Relaxed structures: Pm-3m HoTl(100) on Fm-3m NaCl(100)

9 cells of HoTl(100) on 8 of NaCl(100), with [001] along [001]; the film is strained by −0.8% and −0.8% in the plane and +1.8% along its normal. The learned potential PET-MAD placed the film on the substrate, for up to three pairs of terminations. DFT then relaxed up to 6 Å on each side of the interface, with the rest of the substrate held and the rest of the film rigid, and the same atoms of each slab alone.

The interface (56 Cl, 36 Ho, 56 Na and 36 Tl atoms), relaxed in r2SCAN+rVV10:
184
Lattice="7.8509 7.8509 0 -7.8509 7.8509 0 0 0 46.08" pbc="T T F"
Cl -1.96 1.96 6.521
Cl -5.885 5.886 6.521
Cl -1.96 5.886 6.521
Cl 1.966 5.886 6.521
Cl -5.885 9.811 6.521
Cl -1.96 9.811 6.521
Cl 1.966 9.811 6.521
Cl -1.96 13.737 6.521
Na -3.922 3.925 6.627
Na 0.003 3.925 6.627
Na 0.003 7.85 6.627
Na 3.929 7.85 6.627
Na -7.848 7.85 6.627
Na -3.922 7.85 6.627
Na -3.922 11.775 6.627
Na 0.003 11.775 6.627
Na -1.952 1.968 9.335
Na -5.877 5.893 9.335
Na -1.952 5.893 9.335
Na 1.974 5.893 9.335
Na -5.877 9.819 9.335
Na -1.952 9.819 9.335
Na 1.974 9.819 9.335
Na -1.952 13.744 9.335
Cl -3.923 3.925 9.366
Cl 0.002 3.925 9.366
Cl -7.848 7.85 9.366
Cl -3.923 7.85 9.366
Cl 0.003 7.85 9.366
Cl 3.928 7.85 9.366
Cl -3.923 11.776 9.366
Cl 0.003 11.776 9.366
Na 0 0 12.133
Cl -1.963 1.963 12.133
Cl 1.963 1.963 12.133
Na -3.925 3.926 12.133
Na 0 3.926 12.133
Na 3.926 3.926 12.133
Cl -5.888 5.888 12.133
Cl -1.963 5.888 12.133
Cl 1.963 5.888 12.133
Cl 5.888 5.888 12.133
Na -3.925 7.851 12.133
Na 0 7.851 12.133
Na 3.925 7.851 12.133
Cl -1.963 9.814 12.133
Cl 1.963 9.814 12.133
Na 0 11.776 12.133
Cl 0 0 14.909
Na -1.963 1.963 14.909
Na 1.963 1.963 14.909
Cl -3.925 3.926 14.909
Cl 0 3.926 14.909
Cl 3.926 3.926 14.909
Na -5.888 5.888 14.909
Na -1.963 5.888 14.909
Na 1.963 5.888 14.909
Na 5.888 5.888 14.909
Cl -3.925 7.851 14.909
Cl 0 7.851 14.909
Cl 3.925 7.851 14.909
Na -1.963 9.814 14.909
Na 1.963 9.814 14.909
Cl 0 11.776 14.909
Na 0 0 17.685
Cl -1.963 1.963 17.685
Cl 1.963 1.963 17.685
Na -3.925 3.926 17.685
Na 0 3.926 17.685
Na 3.926 3.926 17.685
Cl -5.888 5.888 17.685
Cl -1.963 5.888 17.685
Cl 1.963 5.888 17.685
Cl 5.888 5.888 17.685
Na -3.925 7.851 17.685
Na 0 7.851 17.685
Na 3.925 7.851 17.685
Cl -1.963 9.814 17.685
Cl 1.963 9.814 17.685
Na 0 11.776 17.685
Cl -3.937 3.945 20.449
Na -1.968 5.882 20.436
Cl -0.025 7.85 20.421
Cl 3.934 7.851 20.44
Na -1.968 9.817 20.434
Cl -3.937 11.756 20.447
Na -1.962 1.965 20.476
Cl 0.012 3.933 20.489
Na -5.889 5.896 20.459
Na 1.973 5.909 20.518
Na 5.885 5.887 20.483
Cl -7.836 7.848 20.488
Na -5.891 9.803 20.458
Na 1.972 9.796 20.51
Cl 0.006 11.772 20.489
Cl -3.924 7.851 20.579
Na -0.043 7.851 23.116
Na 3.898 3.913 23.171
Cl -1.892 5.825 23.24
Na 3.997 7.863 23.24
Cl 5.83 9.832 23.238
Cl -1.894 9.878 23.237
Na 3.902 11.779 23.184
Cl 1.915 2.025 23.293
Na 0.003 3.909 23.317
Cl 5.809 5.867 23.264
Cl 1.991 5.988 23.297
Na 7.82 7.85 23.288
Cl 1.982 9.72 23.286
Na 0.003 11.792 23.311
Cl 1.913 13.674 23.297
Na -3.92 7.848 23.646
Ho -1.681 5.849 25.985
Ho -1.684 9.862 25.981
Ho 1.963 2.164 26.071
Ho 1.95 13.542 26.079
Ho 1.492 7.857 26.268
Ho 4.198 5.186 26.454
Ho 4.194 10.555 26.497
Ho 6.918 7.864 26.74
Ho -3.786 7.855 27.25
Tl -0.808 3.025 27.517
Tl -0.836 12.704 27.539
Tl 1.347 5.153 27.697
Tl 1.317 10.568 27.682
Tl 4.125 7.861 28.033
Tl -0.923 7.857 28.336
Tl -3.732 5.069 28.415
Tl -3.729 10.656 28.392
Tl -6.47 7.855 28.55
Ho 1.42 2.724 29.946
Ho -1.043 5.17 29.97
Ho 1.59 7.86 30.034
Ho -1.046 10.542 29.976
Ho 1.416 12.986 29.95
Ho 4.147 5.344 30.058
Ho 6.644 7.858 30.14
Ho 4.146 10.37 30.066
Ho -3.68 7.862 30.261
Tl -1.098 2.624 31.977
Tl -3.715 5.241 31.977
Tl 1.519 5.241 31.977
Tl -6.332 7.858 31.977
Tl -1.098 7.858 31.977
Tl 4.136 7.858 31.977
Tl -3.715 10.475 31.977
Tl 1.519 10.475 31.977
Tl -1.098 13.092 31.977
Ho 1.519 2.624 33.876
Ho -1.098 5.241 33.876
Ho 4.136 5.241 33.876
Ho -3.715 7.858 33.876
Ho 1.519 7.858 33.876
Ho 6.753 7.858 33.876
Ho -1.098 10.475 33.876
Ho 4.136 10.475 33.876
Ho 1.519 13.092 33.876
Tl -1.095 2.627 35.843
Tl -3.712 5.244 35.843
Tl 1.522 5.244 35.843
Tl -6.329 7.861 35.843
Tl -1.095 7.861 35.843
Tl 4.139 7.861 35.843
Tl -3.712 10.478 35.843
Tl 1.522 10.478 35.843
Tl -1.095 13.095 35.843
Ho 1.519 2.622 37.721
Ho -1.098 5.239 37.721
Ho 4.136 5.239 37.721
Ho -3.715 7.856 37.721
Ho 1.519 7.856 37.721
Ho 6.753 7.856 37.721
Ho -1.098 10.473 37.721
Ho 4.136 10.473 37.721
Ho 1.519 13.09 37.721
Tl -1.095 2.618 39.482
Tl -3.712 5.235 39.482
Tl 1.522 5.235 39.482
Tl -6.329 7.852 39.482
Tl -1.095 7.852 39.482
Tl 4.139 7.852 39.482
Tl -3.712 10.469 39.482
Tl 1.522 10.469 39.482
Tl -1.095 13.086 39.482

The strained slab of Pm-3m HoTl(100) alone (36 Ho and 36 Tl atoms), relaxed in r2SCAN+rVV10:
72
Lattice="7.8509 7.8509 0 -7.8509 7.8509 0 0 0 26.88" pbc="T T F"
Ho 1.617 2.621 6.975
Ho -0.999 5.237 6.975
Ho 4.233 5.238 6.976
Ho -3.617 7.855 6.975
Ho 1.617 7.854 6.975
Ho 6.85 7.855 6.975
Ho -1.001 10.474 6.976
Ho 4.234 10.472 6.974
Ho 1.616 13.09 6.976
Tl -1.001 2.621 8.728
Tl -3.616 5.238 8.727
Tl 1.617 5.238 8.728
Tl -6.235 7.856 8.729
Tl -1 7.856 8.726
Tl 4.234 7.856 8.727
Tl -3.618 10.472 8.729
Tl 1.617 10.472 8.726
Tl -1.001 13.09 8.729
Ho 1.616 2.623 10.682
Ho -1.001 5.24 10.681
Ho 4.234 5.239 10.682
Ho -3.618 7.856 10.682
Ho 1.617 7.856 10.681
Ho 6.851 7.856 10.682
Ho -1 10.472 10.682
Ho 4.233 10.473 10.681
Ho 1.617 13.089 10.681
Tl -1 2.623 12.589
Tl -3.617 5.24 12.589
Tl 1.617 5.24 12.589
Tl -6.234 7.857 12.589
Tl -1 7.857 12.589
Tl 4.234 7.857 12.589
Tl -3.618 10.474 12.589
Tl 1.616 10.474 12.589
Tl -1 13.091 12.589
Ho 1.616 2.623 14.488
Ho -1 5.24 14.488
Ho 4.234 5.24 14.488
Ho -3.618 7.857 14.488
Ho 1.617 7.857 14.488
Ho 6.85 7.857 14.488
Ho -1 10.474 14.488
Ho 4.233 10.474 14.488
Ho 1.616 13.091 14.488
Tl -0.997 2.627 16.455
Tl -3.614 5.244 16.455
Tl 1.62 5.244 16.455
Tl -6.231 7.861 16.455
Tl -0.997 7.861 16.455
Tl 4.237 7.861 16.455
Tl -3.614 10.478 16.455
Tl 1.62 10.478 16.455
Tl -0.997 13.095 16.455
Ho 1.616 2.621 18.333
Ho -1.001 5.238 18.333
Ho 4.233 5.238 18.333
Ho -3.617 7.855 18.333
Ho 1.616 7.855 18.333
Ho 6.85 7.855 18.333
Ho -1.001 10.472 18.333
Ho 4.233 10.472 18.333
Ho 1.616 13.089 18.333
Tl -0.998 2.617 20.093
Tl -3.615 5.234 20.093
Tl 1.619 5.234 20.093
Tl -6.232 7.851 20.093
Tl -0.998 7.851 20.093
Tl 4.236 7.851 20.093
Tl -3.615 10.468 20.093
Tl 1.619 10.468 20.093
Tl -0.998 13.085 20.093

The interface (56 Cl, 36 Ho, 56 Na and 36 Tl atoms), relaxed in r2SCAN+rVV10:
184
Lattice="7.8509 7.8509 0 -7.8509 7.8509 0 0 0 48" pbc="T T F"
Cl -1.96 1.96 7.397
Cl -5.885 5.886 7.397
Cl -1.96 5.886 7.397
Cl 1.966 5.886 7.397
Cl -5.885 9.811 7.397
Cl -1.96 9.811 7.397
Cl 1.966 9.811 7.397
Cl -1.96 13.737 7.397
Na -3.922 3.925 7.503
Na 0.003 3.925 7.503
Na 0.003 7.85 7.503
Na 3.929 7.85 7.503
Na -7.848 7.85 7.503
Na -3.922 7.85 7.503
Na -3.922 11.775 7.503
Na 0.003 11.775 7.503
Na -1.952 1.968 10.211
Cl -3.923 3.925 10.242
Cl 0.002 3.925 10.242
Na -5.877 5.893 10.211
Na -1.952 5.893 10.211
Na 1.974 5.893 10.211
Cl -7.848 7.85 10.242
Cl -3.923 7.85 10.242
Cl 0.003 7.85 10.242
Cl 3.928 7.85 10.242
Na -5.877 9.819 10.211
Na -1.952 9.819 10.211
Na 1.974 9.819 10.211
Cl -3.923 11.776 10.242
Cl 0.003 11.776 10.242
Na -1.952 13.744 10.211
Na 0 0 13.009
Cl -1.963 1.963 13.009
Cl 1.963 1.963 13.009
Na -3.925 3.926 13.009
Na 0 3.926 13.009
Na 3.926 3.926 13.009
Cl -5.888 5.888 13.009
Cl -1.963 5.888 13.009
Cl 1.963 5.888 13.009
Cl 5.888 5.888 13.009
Na -3.925 7.851 13.009
Na 0 7.851 13.009
Na 3.925 7.851 13.009
Cl -1.963 9.814 13.009
Cl 1.963 9.814 13.009
Na 0 11.776 13.009
Cl 0 0 15.785
Na -1.963 1.963 15.785
Na 1.963 1.963 15.785
Cl -3.925 3.926 15.785
Cl 0 3.926 15.785
Cl 3.926 3.926 15.785
Na -5.888 5.888 15.785
Na -1.963 5.888 15.785
Na 1.963 5.888 15.785
Na 5.888 5.888 15.785
Cl -3.925 7.851 15.785
Cl 0 7.851 15.785
Cl 3.925 7.851 15.785
Na -1.963 9.814 15.785
Na 1.963 9.814 15.785
Cl 0 11.776 15.785
Na 0 0 18.56
Cl -1.963 1.963 18.56
Cl 1.963 1.963 18.56
Na -3.925 3.926 18.56
Na 0 3.926 18.56
Na 3.926 3.926 18.56
Cl -5.888 5.888 18.56
Cl -1.963 5.888 18.56
Cl 1.963 5.888 18.56
Cl 5.888 5.888 18.56
Na -3.925 7.851 18.56
Na 0 7.851 18.56
Na 3.925 7.851 18.56
Cl -1.963 9.814 18.56
Cl 1.963 9.814 18.56
Na 0 11.776 18.56
Cl -0.006 0.009 21.333
Na -1.967 1.97 21.313
Na 1.967 1.971 21.328
Cl -3.925 3.928 21.333
Cl -0.006 3.928 21.333
Cl 3.92 3.935 21.336
Na -5.889 5.893 21.336
Na -1.966 5.903 21.337
Na 1.957 5.896 21.34
Na 5.884 5.888 21.326
Cl -3.932 7.857 21.338
Cl -0.001 7.856 21.342
Cl 3.926 7.86 21.333
Na -1.965 9.82 21.348
Na 1.951 9.821 21.335
Cl -0.002 11.787 21.337
Na -0.003 0.009 24.064
Cl -1.968 1.973 24.123
Cl 1.96 1.976 24.131
Na -3.929 3.935 24.074
Na -0.006 3.937 24.071
Na 3.917 3.94 24.095
Cl -5.889 5.895 24.13
Cl -1.97 5.902 24.138
Cl 1.956 5.898 24.133
Cl 5.882 5.897 24.128
Na -3.936 7.861 24.102
Na -0.002 7.859 24.116
Na 3.919 7.862 24.069
Cl -1.969 9.827 24.131
Cl 1.954 9.827 24.139
Na -0.004 11.793 24.099
Tl -2.091 2.162 27.286
Tl -2.092 7.359 27.276
Tl -4.783 10.015 27.265
Tl 0.573 10.016 27.276
Tl -2.092 12.714 27.262
Tl -4.75 4.827 27.358
Tl 0.539 4.822 27.38
Tl -7.317 7.397 27.414
Tl 3.108 7.395 27.392
Ho -2.106 10.038 28.98
Ho 0.504 2.188 29.132
Ho -2.107 4.775 29.113
Ho 3.167 4.761 29.101
Ho -4.683 7.437 29.112
Ho 0.489 7.437 29.113
Ho 5.744 7.423 29.136
Ho 3.153 10.039 29.119
Ho 0.49 12.611 29.11
Tl -2.101 2.181 31.004
Tl -4.728 4.806 30.985
Tl 0.527 4.809 30.984
Tl -7.321 7.4 30.985
Tl -2.099 7.434 30.978
Tl 3.119 7.401 30.985
Tl -4.692 10.03 30.981
Tl 0.493 10.028 30.978
Tl -2.101 12.62 30.982
Ho 0.516 2.178 32.904
Ho -2.1 4.795 32.904
Ho 3.133 4.795 32.904
Ho -4.718 7.412 32.904
Ho 0.517 7.412 32.904
Ho 5.75 7.412 32.904
Ho -2.1 10.029 32.904
Ho 3.133 10.029 32.904
Ho 0.516 12.646 32.904
Tl -2.1 2.178 34.803
Tl -4.718 4.795 34.803
Tl 0.516 4.795 34.803
Tl -7.334 7.412 34.803
Tl -2.1 7.412 34.803
Tl 3.133 7.412 34.803
Tl -4.717 10.029 34.803
Tl 0.516 10.029 34.803
Tl -2.1 12.646 34.803
Ho 0.516 2.174 36.733
Ho -2.101 4.791 36.733
Ho 3.133 4.791 36.733
Ho -4.718 7.408 36.733
Ho 0.516 7.408 36.733
Ho 5.75 7.408 36.733
Ho -2.101 10.025 36.733
Ho 3.133 10.025 36.733
Ho 0.516 12.642 36.733
Tl -2.103 2.172 38.783
Tl -4.72 4.789 38.783
Tl 0.514 4.789 38.783
Tl -7.336 7.406 38.783
Tl -2.103 7.406 38.783
Tl 3.131 7.406 38.783
Tl -4.72 10.023 38.783
Tl 0.514 10.023 38.783
Tl -2.103 12.64 38.783
Ho 0.513 2.165 40.582
Ho -2.104 4.782 40.582
Ho 3.13 4.782 40.582
Ho -4.721 7.399 40.582
Ho 0.513 7.399 40.582
Ho 5.747 7.399 40.582
Ho -2.104 10.016 40.582
Ho 3.13 10.016 40.582
Ho 0.513 12.633 40.582

The strained slab of Pm-3m HoTl(100) alone (36 Ho and 36 Tl atoms), relaxed in r2SCAN+rVV10:
72
Lattice="7.8509 7.8509 0 -7.8509 7.8509 0 0 0 26.88" pbc="T T F"
Tl -2.103 2.181 6.837
Tl -4.719 4.798 6.833
Tl 0.514 4.798 6.83
Tl -7.337 7.415 6.836
Tl -2.103 7.415 6.825
Tl 3.133 7.416 6.833
Tl -4.719 10.032 6.827
Tl 0.514 10.032 6.829
Tl -2.103 12.649 6.831
Ho 0.516 2.183 8.619
Ho -2.102 4.8 8.618
Ho 3.131 4.798 8.614
Ho -4.718 7.417 8.616
Ho 0.514 7.416 8.613
Ho 5.748 7.415 8.621
Ho -2.103 10.031 8.611
Ho 3.13 10.033 8.62
Ho 0.514 12.649 8.619
Tl -2.102 2.183 10.506
Tl -4.72 4.801 10.506
Tl 0.515 4.801 10.505
Tl -7.335 7.416 10.506
Tl -2.101 7.417 10.504
Tl 3.129 7.414 10.505
Tl -4.718 10.034 10.504
Tl 0.513 10.032 10.504
Tl -2.103 12.648 10.505
Ho 0.516 2.183 12.418
Ho -2.101 4.8 12.418
Ho 3.133 4.8 12.418
Ho -4.718 7.417 12.418
Ho 0.516 7.417 12.418
Ho 5.75 7.417 12.418
Ho -2.101 10.034 12.418
Ho 3.133 10.034 12.418
Ho 0.516 12.651 12.418
Tl -2.101 2.183 14.318
Tl -4.718 4.8 14.318
Tl 0.516 4.8 14.318
Tl -7.335 7.417 14.318
Tl -2.101 7.417 14.318
Tl 3.133 7.417 14.318
Tl -4.718 10.034 14.318
Tl 0.516 10.034 14.318
Tl -2.101 12.651 14.318
Ho 0.515 2.179 16.247
Ho -2.102 4.796 16.247
Ho 3.132 4.796 16.247
Ho -4.719 7.413 16.247
Ho 0.515 7.413 16.247
Ho 5.749 7.413 16.247
Ho -2.102 10.03 16.247
Ho 3.132 10.03 16.247
Ho 0.515 12.647 16.247
Tl -2.103 2.177 18.298
Tl -4.72 4.794 18.298
Tl 0.514 4.794 18.298
Tl -7.337 7.411 18.298
Tl -2.103 7.411 18.298
Tl 3.131 7.411 18.298
Tl -4.72 10.028 18.298
Tl 0.514 10.028 18.298
Tl -2.103 12.645 18.298
Ho 0.512 2.17 20.096
Ho -2.105 4.787 20.096
Ho 3.129 4.787 20.096
Ho -4.721 7.404 20.096
Ho 0.512 7.404 20.096
Ho 5.746 7.404 20.096
Ho -2.105 10.021 20.096
Ho 3.129 10.021 20.096
Ho 0.512 12.638 20.096
